Relaxed crystal structures

Ho5In2Te2 (Cmce), relaxed in r2SCAN:
{"group": "Cmce", "cell": {"a": 15.328, "b": 8.082, "c": 8.08}, "sites": [["Ho", "4a", 0, 0, 0], ["Ho", "16g", 0.134, 0.168, 0.3322], ["In", "8f", 0, 0.1296, 0.6286], ["Te", "8d", 0.2038, 0, 0]]}
